Relaxed point defects in CaBi2O6 (P321)

Each is one defect in a periodic cell, named by the atoms that it adds and removes. Nearby atoms may have rearranged, and its site needn't be the most stable one. Unless it was free, the lattice is the bulk crystal's, which may come from another functional.

One interstitial Cu atom (Bi12Ca6CuO36, net moment 1 μB), relaxed in r2SCAN with the lattice free:
55
Lattice="-4.6142 -8.0584 -0.0524 9.3919 -0.0944 0.0167 -13.9881 -7.9086 10.3339" pbc="T T T"
Bi 4.718 -8.156 0.013
Ca 2.977 -5.14 0.027
Ca -1.775 -3.04 0.194
O -3.113 -7.343 1.237
O -0.073 -1.759 1.204
O 3.243 -7.273 1.274
O -1.656 -4.888 1.432
O 4.821 -4.543 1.367
O 1.299 -4.286 1.379
O 3.124 -1.9 1.422
O 0.35 -7.193 1.459
O 6.213 -1.831 1.495
Bi -3.291 -5.705 2.54
Bi 1.417 -2.479 2.542
Bi 1.908 -8.131 2.612
Bi 0.015 -5.457 2.565
Bi 4.671 -2.794 2.575
O 0.406 -9.164 3.741
O 1.537 -6.37 3.747
O -1.584 -6.231 3.726
O -3.41 -3.894 3.675
O 0.055 -3.652 3.679
O 3.007 -3.4 3.667
O -6.129 -8.996 3.948
O -3.121 -9.005 3.9
O -4.746 -6.387 3.897
Ca -6.391 -11.158 4.892
Bi -4.628 -8.125 5.109
Ca -1.106 -8.058 5.111
Ca -6.36 -5.012 5.189
O -3.066 -7.428 6.197
O -5.966 -7.083 6.422
O -6.122 -12.749 6.515
O -9.235 -12.285 6.522
O -4.747 -9.863 6.483
O -8.886 -6.979 6.529
O -10.822 -9.725 6.604
O -12.49 -12.153 6.667
O -7.517 -9.756 6.671
Bi -7.878 -13.794 7.646
Bi -13.926 -13.324 7.642
Cu -6.16 -10.681 7.686
Bi -9.266 -10.645 7.735
Bi -12.475 -10.299 7.753
Bi -7.395 -7.863 7.763
O -7.635 -11.583 8.699
O -14.097 -11.366 8.726
O -12.378 -14.199 8.839
O -15.379 -14.144 8.828
O -8.984 -8.86 8.797
O -10.916 -11.168 8.943
O -6.107 -8.923 9.104
O -12.496 -8.672 9.09
O -9.382 -14.331 9.3
Ca -10.507 -7.918 10.306
